Relaxed point defects in GaAlTe2 (Cm)

Each is one defect in a periodic cell, named by the atoms that it adds and removes. Nearby atoms may have rearranged, and its site needn't be the most stable one. Unless it was free, the lattice is the bulk crystal's, which may come from another functional.

One interstitial Ga atom (Al12Ga13Te24, charge +2, atomic moments summing to 0.6 μB), relaxed in r2SCAN+rVV10:
49
Lattice="-8.8985 6.1354 0.0342 -2.9139 4.0903 10.2316 8.8985 10.2257 -0.0342" pbc="T T T"
Ga -8.83 6.173 0.038
Ga -0.136 8.197 0.035
Te 5.384 8.252 0.737
Te -3.873 6.161 0.93
Te -3.873 10.307 0.929
Te 5.053 12.318 0.859
Te 1.537 14.348 0.911
Te 1.363 6.142 1.002
Te -7.333 8.204 0.978
Te 1.388 10.237 0.975
Al 6.862 10.43 1.237
Al -2.186 4.143 1.285
Al -2.256 8.214 1.3
Al -2.078 12.18 1.302
Ga 2.957 8.173 2.02
Ga 0.469 14.356 3.407
Ga 0.331 6.145 3.541
Ga -8.411 8.209 3.476
Ga 0.356 10.242 3.519
Te -1.335 4.061 3.77
Te -1.385 8.212 3.794
Te -1.311 12.336 3.789
Te -1.272 16.396 3.766
Te 3.907 12.266 4.689
Te -4.947 6.159 4.772
Te 3.877 8.174 4.805
Te -4.981 10.268 4.808
Al 2.242 14.354 5.12
Al -6.65 8.199 5.201
Al 2.19 10.261 5.17
Al -6.736 12.247 5.247
Al 4.868 12.29 7.18
Al -4.078 6.128 7.289
Al -4.103 10.22 7.331
Al -4.053 14.308 7.418
Te -2.384 4.096 7.603
Te -7.77 8.206 7.62
Te -2.41 8.177 7.627
Te 1.105 10.25 7.6
Te 1.129 14.357 7.554
Te -2.384 16.363 7.597
Te -7.782 12.297 7.688
Te -2.41 12.252 7.673
Ga 2.668 12.311 8.293
Ga -6.233 6.174 8.5
Ga -6.253 10.238 8.545
Ga -6.273 14.351 8.528
Ga -2.976 8.023 10.222
Ga -2.918 16.521 10.19

One interstitial Ga atom (Al12Ga13Te24, charge -2, atomic moments summing to 0.5 μB), loosely relaxed in r2SCAN+rVV10:
49
Lattice="-8.8985 6.1354 0.0342 -2.9139 4.0903 10.2316 8.8985 10.2257 -0.0342" pbc="T T T"
Ga 0.027 4.088 0.006
Ga 0.114 12.28 0.037
Ga 0.043 8.278 0.085
Te 5.136 12.277 0.768
Al -2.257 12.358 0.755
Te -3.741 6.185 0.909
Te 1.505 6.16 0.886
Te -7.344 8.186 0.88
Te -3.865 10.212 0.923
Te 1.621 14.341 0.866
Te 1.606 10.254 0.998
Te 4.99 8.286 1.133
Al -2.121 4.096 1.194
Al 6.783 10.198 1.166
Al -2.09 8.277 1.303
Ga 0.467 6.148 3.382
Ga -8.358 8.197 3.393
Ga 0.465 14.231 3.352
Te -1.334 12.276 3.521
Ga 0.61 10.383 3.649
Te -1.251 4.077 3.686
Te -1.162 16.376 3.7
Te -1.201 8.233 3.793
Te 4.067 12.322 4.423
Te -4.985 6.105 4.701
Te 3.847 8.15 4.762
Te -4.942 10.224 4.785
Al 2.271 14.216 5.031
Al -6.633 8.173 5.153
Al -6.704 12.228 5.169
Al 2.398 10.333 5.549
Al 4.775 12.02 6.953
Al -4.125 6.002 7.227
Al -4.119 10.233 7.32
Al -4.308 14.528 7.33
Te 1.121 14.117 7.416
Te -2.453 3.966 7.508
Te -7.954 12.007 7.526
Te -7.76 8.077 7.569
Te -2.537 8.097 7.583
Te 0.603 9.904 7.593
Te -2.274 16.282 7.567
Te -2.603 12.371 7.65
Ga 3.164 10.56 8.245
Ga 2.614 16.179 8.364
Ga -6.282 10.146 8.491
Ga -6.554 14.099 8.474
Ga 3.263 13.151 8.908
Ga -2.865 20.399 10.188

One interstitial Al atom (Al13Ga12Te24, charge +1), relaxed in r2SCAN+rVV10:
49
Lattice="-8.8985 6.1354 0.0342 -2.9139 4.0903 10.2316 8.8985 10.2257 -0.0342" pbc="T T T"
Ga 0.01 4.164 0.073
Al -8.626 6.314 0.091
Ga 0.005 8.235 0.06
Ga 0.178 12.194 0.092
Te -3.806 6.244 0.941
Te 1.504 6.211 0.948
Te 5.078 8.289 0.879
Te -3.82 10.341 0.918
Te 5.06 12.379 0.896
Te 1.606 10.19 1.017
Te 1.636 14.37 1.026
Te -7.274 8.344 1.057
Al 6.811 10.427 1.222
Al -2.144 4.182 1.281
Al -2.144 8.285 1.271
Al -2.109 12.298 1.288
Ga 0.454 6.219 3.45
Ga -8.436 8.282 3.532
Ga 0.442 10.265 3.47
Ga 0.448 14.428 3.468
Te -1.295 4.175 3.779
Te -1.316 8.255 3.775
Te -1.265 12.362 3.766
Te -1.298 16.463 3.762
Te 3.853 12.375 4.747
Te -4.969 6.223 4.816
Te 3.921 8.268 4.757
Te -4.958 10.31 4.808
Al -6.655 8.277 5.236
Al 2.204 10.287 5.172
Al -6.673 12.348 5.206
Al 2.196 14.449 5.186
Al -4.094 6.209 7.336
Al -4.089 10.288 7.334
Al 4.777 12.347 7.258
Al -4.105 14.373 7.314
Te -2.401 4.173 7.594
Te 1.022 10.255 7.575
Te -7.771 12.352 7.645
Te 1.022 14.5 7.594
Te -2.436 16.402 7.622
Te -2.429 8.231 7.666
Te -7.767 8.284 7.66
Te -2.434 12.335 7.652
Ga 2.436 12.373 8.325
Ga -6.247 6.24 8.543
Ga -6.26 14.411 8.517
Ga -6.232 10.325 8.551
Ga -4.12 18.514 9.908

One interstitial Al atom (Al13Ga12Te24, charge +3), relaxed in r2SCAN+rVV10:
49
Lattice="-8.8985 6.1354 0.0342 -2.9139 4.0903 10.2316 8.8985 10.2257 -0.0342" pbc="T T T"
Ga -0.094 12.253 0.051
Te 5.054 8.211 0.814
Te 5.388 12.305 0.755
Te 1.563 6.134 0.942
Te -3.847 6.175 0.884
Te -7.355 8.207 0.947
Te -3.88 10.247 0.911
Te 1.48 10.283 1.09
Te 1.458 14.259 1.081
Al -2.045 4.297 1.289
Al -2.206 8.24 1.289
Al 6.826 10.07 1.274
Al -2.234 12.265 1.299
Al 3.021 12.263 1.931
Ga 0.483 6.148 3.444
Ga -8.438 8.202 3.447
Ga 0.277 10.195 3.59
Ga 0.282 14.323 3.59
Te -1.277 4.108 3.776
Te -1.367 8.114 3.762
Te -1.426 12.272 3.814
Te -1.356 16.427 3.792
Te 3.714 12.252 4.611
Te -4.988 6.108 4.728
Te 3.939 8.192 4.751
Te -4.954 10.224 4.754
Al -6.66 8.195 5.158
Al 2.134 10.108 5.195
Al -6.647 12.268 5.194
Al 2.138 14.399 5.179
Al -4.031 6.128 7.222
Al -4.077 10.189 7.268
Al -4.099 14.279 7.317
Al 4.856 12.239 7.369
Te -2.37 4.047 7.592
Te -7.778 8.203 7.594
Te -2.385 8.155 7.601
Te 1.101 10.206 7.627
Te -2.397 12.244 7.63
Te -7.773 12.268 7.611
Te 1.08 14.33 7.611
Te -2.404 16.323 7.656
Ga -6.243 6.161 8.319
Ga 2.591 12.272 8.397
Ga -6.228 10.243 8.488
Ga -6.25 14.297 8.526
Ga -2.914 4.278 10.194
Ga -2.87 8.195 10.224
Ga -3.019 12.001 10.194

One interstitial Al atom (Al13Ga12Te24, charge -1), loosely relaxed in r2SCAN+rVV10:
49
Lattice="-8.8985 6.1354 0.0342 -2.9139 4.0903 10.2316 8.8985 10.2257 -0.0342" pbc="T T T"
Ga 0.036 8.197 0.049
Ga 0.154 4.137 0.051
Te -3.762 6.084 0.925
Te 4.977 8.116 0.897
Te -3.831 10.206 0.908
Te 1.507 10.258 0.87
Te 5.082 12.218 0.884
Te 1.582 6.209 0.962
Te -7.183 8.233 1.089
Al 6.75 10.103 1.136
Te 1.753 14.256 1.102
Al -2.072 4.018 1.172
Al -2.13 8.164 1.219
Al -2.147 12.254 1.174
Ga 0.47 10.223 3.348
Ga 0.433 6.111 3.42
Ga 0.48 14.256 3.45
Ga -8.424 8.146 3.451
Te -1.267 16.315 3.647
Te -1.292 4.039 3.696
Te -1.289 8.175 3.725
Te -1.307 12.24 3.686
Te 3.851 8.127 4.75
Te -5.036 10.165 4.795
Te -5.014 6.087 4.861
Te 3.91 12.22 4.868
Al 2.173 10.206 5.133
Al -6.725 8.105 5.227
Al -6.727 12.216 5.203
Al 2.209 14.244 5.206
Al -4.138 10.144 7.308
Al -4.156 14.251 7.304
Te -2.412 4.008 7.537
Al -4.123 6.113 7.47
Te 0.967 10.113 7.536
Al 4.815 12.095 7.521
Te -2.394 16.175 7.482
Te -7.884 8.158 7.642
Te -2.426 8.159 7.575
Te -7.804 12.195 7.644
Te -2.508 12.192 7.618
Te 1.042 14.216 7.619
Ga 2.52 16.303 8.449
Ga -6.281 10.147 8.525
Ga 2.531 12.116 8.477
Ga -6.318 14.294 8.504
Al -3.22 19.159 9.9
Ga -3.464 5.544 9.952
Ga -2.932 16.467 10.133

One interstitial Al atom (Al13Ga12Te24, charge -3), loosely relaxed in r2SCAN+rVV10:
49
Lattice="-8.8985 6.1354 0.0342 -2.9139 4.0903 10.2316 8.8985 10.2257 -0.0342" pbc="T T T"
Ga 0.425 4.229 0.05
Ga 0.066 8.296 0.018
Ga 0.108 12.479 0.149
Al -0.157 1.531 0.676
Te -3.629 6.082 0.799
Te -6.613 8.566 0.788
Te 5.043 8.264 0.919
Te -3.661 10.365 0.871
Te 5.104 12.383 0.89
Te 1.679 6.412 0.969
Te 1.551 10.346 0.952
Al -1.851 3.979 1.124
Te 1.508 14.565 1.139
Al -2.104 8.216 1.164
Al -2.079 12.447 1.242
Al 6.728 10.34 1.569
Ga -8.854 8.064 3.255
Ga 0.47 6.195 3.392
Ga 0.416 10.256 3.399
Ga 0.324 14.42 3.592
Te -1.359 4.262 3.674
Te -1.323 8.219 3.683
Te -1.336 12.273 3.765
Te -1.641 16.225 4.161
Te 3.846 8.208 4.749
Te -5.11 10.143 4.667
Te -5.121 6.161 4.764
Te 3.787 12.295 4.833
Al -6.922 8.055 4.915
Al 2.133 10.258 5.156
Al -6.688 12.257 5.16
Al 2.167 14.398 5.212
Te -2.313 4.04 7.162
Al -4.161 10.1 7.181
Al -4.145 14.348 7.302
Te -7.811 8.111 7.529
Al 4.8 12.402 7.496
Te -2.432 8.148 7.577
Te 0.97 10.178 7.558
Te -7.784 12.237 7.579
Te -2.549 12.233 7.569
Te 1.007 14.345 7.654
Te -2.511 16.381 7.736
Al -3.712 5.899 8.37
Ga -6.189 6.101 8.389
Ga -6.284 10.146 8.397
Ga 2.522 12.264 8.455
Ga -6.313 14.337 8.457
Ga 5.283 13.338 9.911

One interstitial Al atom (Al13Ga12Te24, charge +2, atomic moments summing to 0.5 μB), relaxed in r2SCAN+rVV10:
49
Lattice="-8.8985 6.1354 0.0342 -2.9139 4.0903 10.2316 8.8985 10.2257 -0.0342" pbc="T T T"
Ga 0.033 4.095 0.007
Ga -0.113 12.252 0.028
Te 5.294 12.312 0.768
Te 1.545 6.128 0.933
Te -3.856 6.172 0.889
Te -7.374 8.192 0.949
Te 5.034 8.22 0.873
Te -3.875 10.234 0.912
Te 1.408 10.2 1.009
Te 1.407 14.313 0.965
Al -2.077 4.258 1.273
Al -2.191 8.218 1.282
Al 6.793 10.12 1.268
Al -2.24 12.271 1.287
Al 2.875 12.258 2.034
Ga 0.477 6.142 3.434
Ga -8.442 8.197 3.442
Ga 0.348 10.215 3.542
Ga 0.361 14.3 3.511
Te -1.286 4.102 3.763
Te -1.334 8.14 3.765
Te -1.384 12.273 3.782
Te -1.316 16.393 3.786
Te -5.001 6.113 4.729
Te 3.921 8.191 4.754
Te -4.961 10.223 4.76
Te 3.879 12.243 4.766
Al -6.672 8.195 5.156
Al 2.176 10.175 5.202
Al -6.658 12.266 5.191
Al 2.189 14.328 5.163
Al -4.044 6.131 7.224
Al -4.089 10.197 7.277
Al -4.096 14.287 7.311
Al 4.874 12.239 7.364
Te -2.377 4.083 7.596
Te -7.788 8.201 7.59
Te -2.402 8.163 7.608
Te 1.126 10.231 7.637
Te -2.412 12.24 7.617
Te -7.769 12.277 7.615
Te 1.117 14.304 7.598
Te -2.392 16.31 7.664
Ga -6.247 6.157 8.34
Ga -6.239 10.239 8.494
Ga 2.657 12.272 8.474
Ga -6.244 14.308 8.527
Ga -2.953 4.248 10.18
Ga -2.994 12.086 10.207

One interstitial Al atom (Al13Ga12Te24, charge -2, atomic moments summing to 0.5 μB), loosely relaxed in r2SCAN+rVV10:
49
Lattice="-8.8985 6.1354 0.0342 -2.9139 4.0903 10.2316 8.8985 10.2257 -0.0342" pbc="T T T"
Ga 0.026 8.295 0.013
Ga 0.41 4.22 0.072
Ga 0.079 12.493 0.128
Al -0.127 1.582 0.683
Te -3.64 6.081 0.814
Te -6.59 8.572 0.779
Te 5.003 8.252 0.916
Te -3.68 10.376 0.878
Te 1.511 10.356 0.934
Te 5.078 12.395 0.891
Te 1.612 6.402 1.009
Te 1.519 14.577 1.107
Al -1.884 4.003 1.199
Al -2.131 8.23 1.179
Al -2.095 12.448 1.257
Al 6.682 10.331 1.466
Ga -8.816 8.031 3.271
Ga 0.408 10.249 3.405
Ga 0.423 6.19 3.45
Ga 0.344 14.423 3.555
Te -1.353 8.225 3.697
Te -1.368 4.207 3.758
Te -1.318 12.284 3.77
Te -1.652 16.205 4.051
Te 3.847 8.187 4.738
Te -5.095 10.15 4.664
Te -5.05 6.158 4.808
Te 3.777 12.292 4.764
Al -6.866 8.045 4.918
Al 2.138 10.23 5.151
Al -6.693 12.243 5.172
Al 2.184 14.427 5.188
Al -4.149 10.11 7.177
Al 4.755 12.325 7.321
Al -4.136 14.32 7.286
Te -2.32 3.979 7.377
Te -7.787 8.114 7.517
Te -2.398 8.171 7.605
Te 1.035 10.205 7.581
Te -7.775 12.236 7.593
Te -2.526 12.226 7.577
Te 1.04 14.332 7.632
Te -2.508 16.371 7.702
Al -3.761 5.978 8.332
Ga -6.227 6.107 8.424
Ga -6.264 10.156 8.406
Ga 2.567 12.287 8.495
Ga -6.286 14.327 8.471
Ga 5.344 13.394 9.831

One interstitial Al atom (Al13Ga12Te24, charge -4, atomic moments summing to 0.4 μB), loosely relaxed in r2SCAN+rVV10:
49
Lattice="-8.8985 6.1354 0.0342 -2.9139 4.0903 10.2316 8.8985 10.2257 -0.0342" pbc="T T T"
Ga 0.078 8.294 0.024
Ga 0.084 12.539 0.184
Al -0.135 1.501 0.747
Te -6.617 8.626 0.749
Te -3.62 6.082 0.79
Te 4.865 8.238 0.902
Te -3.626 10.383 0.864
Te 5.095 12.35 0.878
Al -1.844 3.92 1.038
Te 1.671 6.407 0.983
Te 1.516 10.369 0.958
Te 1.51 14.603 1.142
Al -2.096 8.214 1.157
Al -2.128 12.557 1.226
Al 6.648 10.224 1.595
Ga -8.85 8.042 3.285
Ga 0.457 6.163 3.369
Ga 0.392 10.278 3.401
Te -1.373 4.242 3.585
Ga 0.326 14.424 3.596
Te -1.321 8.213 3.677
Te -1.368 12.3 3.748
Te -1.641 16.234 4.19
Te 3.825 8.21 4.748
Te -5.113 10.142 4.667
Te -5.137 6.151 4.753
Al -6.922 8.05 4.934
Te 3.808 12.29 4.882
Al -6.705 12.249 5.146
Al 2.127 10.285 5.151
Al 2.173 14.373 5.21
Te -2.271 4.065 6.978
Al -4.137 10.083 7.177
Al -4.134 14.371 7.299
Te -2.455 8.1 7.514
Te -7.749 8.086 7.559
Te 0.976 10.171 7.554
Te -7.773 12.237 7.575
Te -2.548 12.241 7.568
Te 1.01 14.342 7.635
Al 4.877 12.502 7.659
Te -2.515 16.408 7.78
Al -3.614 5.741 8.446
Ga -6.101 6.045 8.373
Ga -6.259 10.158 8.395
Ga 2.532 12.27 8.459
Ga -6.302 14.34 8.453
Ga 5.27 13.456 10.031
Ga -2.514 8.319 10.205

One interstitial Te atom (Al12Ga12Te25, charge +2), relaxed in r2SCAN+rVV10:
49
Lattice="-8.8985 6.1354 0.0342 -2.9139 4.0903 10.2316 8.8985 10.2257 -0.0342" pbc="T T T"
Ga -0.115 8.095 0.056
Te -4.003 6.081 0.819
Te 5.001 8.357 0.843
Te 5.026 12.294 0.8
Te 1.469 14.315 0.786
Te 1.474 6.137 0.9
Te -7.405 8.227 0.896
Te -3.933 10.182 0.915
Al -2.345 12.315 0.926
Te 1.334 10.225 1.021
Al -2.218 4.118 1.177
Al -2.325 8.057 1.176
Al 6.77 10.321 1.188
Ga -0.275 10.146 3.059
Ga 0.499 14.369 3.279
Ga 0.4 6.094 3.362
Ga -8.436 8.241 3.381
Te -1.525 12.516 3.496
Te -1.353 4.083 3.68
Te -1.556 7.994 3.697
Te -1.249 16.396 3.706
Te -4.998 6.186 4.709
Te 3.868 8.176 4.701
Te -5.006 10.307 4.75
Te 4.151 12.44 4.706
Al -6.69 8.23 5.114
Al 2.228 14.331 5.066
Al -6.784 12.282 5.163
Al 2.698 10.412 5.385
Te 0.145 11.051 5.602
Al -4.075 6.171 7.226
Al -4.169 10.234 7.284
Al 4.982 12.41 7.26
Al -4.076 14.266 7.257
Te -7.83 8.155 7.525
Te 1.123 14.376 7.496
Te -2.289 4.208 7.576
Te -2.447 8.241 7.583
Te -7.883 12.285 7.584
Te -2.449 16.324 7.573
Te -2.463 12.238 7.689
Te 1.687 10.247 7.875
Ga -6.232 6.19 8.447
Ga -6.356 10.19 8.444
Ga 2.875 12.676 8.545
Ga -6.119 13.934 8.612
Ga -2.915 4.155 10.186
Ga -2.964 8.189 10.216
Ga -2.981 16.405 10.188

One interstitial Te atom (Al12Ga12Te25, charge +4), relaxed in r2SCAN+rVV10:
49
Lattice="-8.8985 6.1354 0.0342 -2.9139 4.0903 10.2316 8.8985 10.2257 -0.0342" pbc="T T T"
Te -3.761 6.112 0.882
Te 5.008 8.204 0.892
Te -3.823 10.248 0.924
Te 1.413 10.207 0.937
Te 1.565 6.326 0.958
Te 1.298 14.314 0.975
Te -6.991 8.158 1.093
Al -2.148 8.206 1.272
Al -2.186 12.305 1.307
Al -2.629 3.834 1.431
Te 4.213 12.356 1.396
Al 6.142 10.465 1.481
Ga 0.471 6.169 3.465
Ga -8.378 8.152 3.533
Ga 0.437 10.256 3.466
Ga 0.349 14.333 3.536
Te -1.21 4.048 3.594
Te -1.322 16.452 3.691
Te -1.295 8.169 3.752
Te -1.348 12.279 3.797
Te 3.937 8.187 4.712
Te -4.909 10.194 4.769
Te 3.893 12.296 4.895
Te -4.96 6.099 4.962
Al 2.218 10.205 5.18
Al -6.605 12.25 5.182
Al -6.582 8.185 5.258
Al 2.173 14.323 5.253
Al -3.563 6.094 7.176
Al -3.99 10.231 7.273
Al 4.876 12.244 7.349
Al -4.069 14.292 7.256
Te -2.108 3.933 7.355
Te -2.105 8.261 7.437
Te 1.209 10.258 7.643
Te -7.662 12.245 7.631
Te -2.366 12.27 7.591
Te -2.382 16.32 7.623
Te -7.748 8.245 7.66
Te 1.002 14.208 7.672
Ga -6.118 10.225 8.522
Ga 2.719 12.304 8.549
Ga -6.174 14.333 8.544
Ga 1.745 16.327 8.973
Te -4.538 6.027 9.737
Ga -1.862 8.219 10.033
Ga -11.067 10.329 9.99
Ga -3.002 12.32 10.16
Ga -3.031 16.275 10.207

One interstitial Te atom (Al12Ga12Te25, charge -2), loosely relaxed in r2SCAN+rVV10:
49
Lattice="-8.8985 6.1354 0.0342 -2.9139 4.0903 10.2316 8.8985 10.2257 -0.0342" pbc="T T T"
Ga 0.013 12.448 0.202
Te -3.786 6.099 0.836
Te 1.421 6.112 0.781
Te 1.378 10.192 0.933
Te -3.823 10.258 0.881
Te 5.032 12.261 0.862
Al -2.115 3.997 1.009
Te 4.765 8.071 0.964
Al -2.187 8.181 1.186
Te -7.183 8.355 1.263
Al -2.223 12.364 1.258
Al 6.398 10.081 1.528
Te 1.727 13.989 1.476
Ga 0.457 6.096 3.288
Ga 0.341 10.224 3.406
Te -1.349 4.127 3.485
Ga -8.55 8.201 3.507
Ga 0.275 14.269 3.638
Te -1.337 8.119 3.683
Te -1.48 12.212 3.797
Te -1.425 16.37 3.927
Te -5.188 6.091 4.686
Te 3.82 8.22 4.775
Te -5.057 10.146 4.751
Te 3.78 12.248 4.925
Al -6.715 12.235 5.118
Al -6.81 8.132 5.247
Al 2.072 10.251 5.164
Al 2.073 14.263 5.294
Te -2.299 4.025 6.798
Al -3.985 5.963 7.09
Al -4.068 10.162 7.242
Al -4.164 14.407 7.335
Te -2.417 8.079 7.508
Te 0.917 10.147 7.569
Te -7.772 12.198 7.576
Te -2.52 12.307 7.572
Al 4.786 12.467 7.574
Te -7.675 8.049 7.72
Te 1.07 14.305 7.741
Te -2.514 16.444 7.769
Ga -6.209 10.157 8.453
Ga 2.512 12.139 8.528
Ga -6.345 14.326 8.478
Ga -5.972 5.876 8.576
Ga -9.834 10.086 9.717
Te 5.123 14.052 9.862
Ga -2.818 7.975 10.174
Ga -2.975 12.264 10.209

One interstitial Te atom (Al12Ga12Te25, charge -4), loosely relaxed in r2SCAN+rVV10:
49
Lattice="-8.8985 6.1354 0.0342 -2.9139 4.0903 10.2316 8.8985 10.2257 -0.0342" pbc="T T T"
Ga -0.04 12.514 0.26
Al -2.489 12.773 0.713
Te -3.823 6.186 0.834
Te 1.372 6.159 0.77
Te 5.076 12.278 0.806
Te 1.347 10.246 0.873
Te -3.88 10.39 0.897
Al -2.171 4.074 1.004
Te -7.295 8.347 1.181
Al -2.244 8.316 1.169
Te 4.466 8.262 1.503
Te 1.762 14.011 1.536
Al 6.266 10.06 1.717
Ga 0.439 6.166 3.3
Ga 0.327 10.308 3.374
Te -1.369 4.175 3.48
Ga -8.538 8.265 3.5
Te -1.509 12.23 3.646
Te -1.357 8.178 3.661
Ga 0.259 14.201 3.721
Te -1.338 16.416 3.995
Te 3.808 12.22 4.558
Te -5.239 6.076 4.688
Te -5.082 10.182 4.756
Te 3.885 8.204 4.967
Al 2.115 10.218 5.083
Al -6.729 12.285 5.152
Al -6.831 8.168 5.279
Al 2.095 14.166 5.356
Te -2.263 4.087 6.86
Al -4.002 6.006 7.049
Al 4.901 12.312 7.042
Al -4.116 10.236 7.26
Te 0.953 10.129 7.429
Te -2.47 8.144 7.492
Al -4.137 14.46 7.513
Te -7.807 12.21 7.579
Te -2.505 12.321 7.57
Te -7.604 7.988 7.737
Te -2.344 16.388 7.767
Te 1.386 13.97 7.874
Ga -6.276 10.157 8.438
Ga -6.393 14.364 8.51
Ga 3.053 11.742 8.568
Ga 3.317 15.567 8.768
Ga -9.953 9.992 9.742
Te 4.953 13.734 10.004
Ga -2.889 8.055 10.156
Ga -3.023 12.328 10.193

One interstitial Te atom (Al12Ga12Te25, charge +1, atomic moments summing to 0.6 μB), loosely relaxed in r2SCAN+rVV10:
49
Lattice="-8.8985 6.1354 0.0342 -2.9139 4.0903 10.2316 8.8985 10.2257 -0.0342" pbc="T T T"
Ga -0.12 8.102 0.013
Te -4.005 6.079 0.801
Te 4.927 8.46 0.849
Te 5.042 12.317 0.794
Al -2.475 12.377 0.816
Te 1.422 14.297 0.806
Te 1.477 6.155 0.907
Te -7.408 8.225 0.904
Te -3.953 10.146 0.938
Te 1.244 10.26 0.973
Al -2.204 4.137 1.173
Al -2.324 8.055 1.158
Al 6.765 10.332 1.212
Ga -0.341 10.258 3.048
Ga 0.389 14.265 3.29
Ga 0.402 6.155 3.371
Ga -8.438 8.251 3.389
Te -1.719 12.527 3.375
Te -1.334 4.115 3.678
Te -1.562 8.024 3.655
Te -1.241 16.412 3.721
Te -5.044 6.125 4.695
Te 4.179 12.418 4.745
Te 3.948 8.145 4.764
Te -5.016 10.287 4.751
Al 2.171 14.23 5.038
Al -6.685 8.207 5.109
Al -6.761 12.305 5.16
Te 0.34 10.935 5.445
Al 2.808 10.353 5.557
Al -4.097 6.141 7.209
Al -4.148 10.243 7.275
Al 4.99 12.433 7.283
Al -4.006 14.215 7.305
Te -7.814 8.173 7.522
Te 1.096 14.36 7.473
Te -2.269 4.221 7.598
Te -2.468 8.213 7.572
Te -7.854 12.316 7.576
Te -2.445 16.344 7.571
Te -2.376 12.189 7.661
Te 1.865 10.251 8.054
Ga -6.256 6.166 8.427
Ga -6.339 10.219 8.432
Ga 2.889 12.737 8.582
Ga -6.05 13.921 8.669
Ga -2.922 4.152 10.203
Ga -2.947 8.202 10.219
Ga -3.067 16.426 10.162

One interstitial Te atom (Al12Ga12Te25, charge -1, atomic moments summing to 0.6 μB), relaxed in r2SCAN+rVV10:
49
Lattice="-8.8985 6.1354 0.0342 -2.9139 4.0903 10.2316 8.8985 10.2257 -0.0342" pbc="T T T"
Ga 0.024 12.361 0.146
Te 1.422 6.086 0.835
Te -3.788 6.096 0.858
Te 4.768 8.043 0.941
Te 1.413 10.173 0.934
Te -3.807 10.26 0.899
Te 4.964 12.284 0.859
Al -2.149 3.984 1.076
Te -7.161 8.323 1.142
Al -2.182 8.181 1.214
Al -2.198 12.356 1.248
Te 1.725 14.046 1.313
Al 6.301 10.104 1.552
Ga 0.432 6.1 3.34
Ga 0.375 10.217 3.417
Ga -8.495 8.16 3.46
Te -1.334 4.073 3.553
Ga 0.333 14.288 3.565
Te -1.335 8.132 3.716
Te -1.413 12.236 3.774
Te -1.376 16.363 3.882
Te -5.086 6.08 4.736
Te 3.849 8.21 4.773
Te -5.025 10.175 4.752
Te 3.841 12.268 4.907
Al -6.71 12.244 5.136
Al -6.734 8.129 5.197
Al 2.121 10.25 5.168
Al 2.122 14.282 5.248
Te -2.157 4.028 6.963
Al -3.996 5.94 7.231
Al -4.089 10.154 7.263
Al -4.15 14.378 7.335
Te -2.431 8.079 7.546
Te -7.741 8.099 7.639
Te 0.925 10.137 7.553
Te -7.749 12.227 7.598
Te -2.512 12.276 7.592
Al 4.805 12.425 7.56
Te 1.058 14.293 7.675
Te -2.481 16.414 7.731
Ga -6.131 6 8.517
Ga -6.235 10.163 8.467
Ga 2.508 12.131 8.488
Ga -6.324 14.344 8.497
Ga -10.154 10.101 9.823
Te 4.961 14.105 9.831
Ga -2.868 8.004 10.186
Ga -2.969 12.235 10.229

One interstitial Te atom (Al12Ga12Te25, charge -3, atomic moments summing to 0.5 μB), relaxed in r2SCAN+rVV10:
49
Lattice="-8.8985 6.1354 0.0342 -2.9139 4.0903 10.2316 8.8985 10.2257 -0.0342" pbc="T T T"
Ga 0.006 12.519 0.191
Te -3.809 6.15 0.819
Te 1.385 6.15 0.753
Te 5.066 12.267 0.827
Te 1.351 10.24 0.906
Te -3.863 10.319 0.864
Al -2.149 4.046 0.996
Al -2.331 12.533 1.039
Al -2.22 8.25 1.153
Te -7.251 8.365 1.194
Te 4.61 8.176 1.257
Te 1.754 13.998 1.524
Al 6.328 10.085 1.672
Ga 0.434 6.142 3.275
Ga 0.312 10.279 3.388
Te -1.368 4.16 3.475
Ga -8.531 8.259 3.494
Te -1.362 8.158 3.65
Te -1.524 12.231 3.677
Ga 0.267 14.232 3.7
Te -1.361 16.406 3.99
Te -5.243 6.083 4.675
Te -5.075 10.179 4.738
Te 3.778 12.227 4.741
Te 3.811 8.236 4.845
Al 2.047 10.251 5.144
Al -6.74 12.263 5.114
Al -6.829 8.169 5.274
Al 2.075 14.208 5.364
Te -2.283 4.096 6.85
Al -4.013 6.034 7.034
Al -4.107 10.24 7.239
Al 4.845 12.394 7.276
Al -4.172 14.468 7.398
Te -2.465 8.15 7.476
Te 0.885 10.137 7.505
Te -2.522 12.357 7.55
Te -7.803 12.207 7.554
Te -7.607 7.995 7.728
Te -2.407 16.422 7.759
Te 1.315 14.082 7.859
Ga -6.261 10.152 8.421
Ga -6.397 14.355 8.461
Ga 2.845 11.776 8.706
Ga 3.326 15.59 8.771
Ga -9.87 10.048 9.694
Te 5.056 13.824 9.989
Ga -2.868 8.034 10.141
Ga -3.001 12.316 10.181

Ga in place of one Al atom (Al11Ga13Te24, charge -2), loosely relaxed in r2SCAN+rVV10:
48
Lattice="-8.8985 6.1354 0.0342 -2.9139 4.0903 10.2316 8.8985 10.2257 -0.0342" pbc="T T T"
Ga 0.037 8.2 0.032
Te 5.051 8.294 0.819
Te 1.468 14.381 0.847
Te -3.744 6.133 0.923
Te -3.8 10.257 0.913
Te 1.489 10.312 0.875
Te 1.587 6.21 0.957
Te -7.312 8.199 0.974
Al -2.058 4.067 1.149
Al 6.711 10.372 1.076
Te 5.028 12.411 1.089
Al -2.116 8.2 1.222
Al -2.185 12.361 1.186
Ga 0.462 14.372 3.343
Ga 0.502 6.135 3.436
Ga 0.463 10.279 3.393
Ga -8.406 8.163 3.47
Te -1.306 16.377 3.648
Te -1.231 4.103 3.682
Te -1.251 8.197 3.724
Te -1.306 12.317 3.683
Te 3.901 8.16 4.738
Te -4.99 10.121 4.826
Te 3.895 12.29 4.756
Te -4.97 6.084 4.905
Al 2.22 10.24 5.148
Al 2.169 14.328 5.112
Al -6.645 12.203 5.213
Al -6.699 8.049 5.265
Al -4.031 10.072 7.345
Al 4.739 12.464 7.293
Te 0.712 14.086 7.288
Al -4.129 14.329 7.302
Te -2.366 4.134 7.575
Ga -4.12 6.356 7.622
Te -2.1 8.281 7.616
Te 1.15 10.155 7.571
Te -7.695 12.119 7.649
Te -2.522 12.241 7.61
Te -2.553 16.437 7.578
Te -7.72 7.929 7.708
Ga 2.518 12.422 8.383
Ga -6.204 9.974 8.52
Ga -6.262 14.256 8.51
Ga 2.649 15.754 8.63
Ga -2.912 4.201 10.176
Ga -2.777 8.22 10.201
Ga -2.95 16.434 10.217
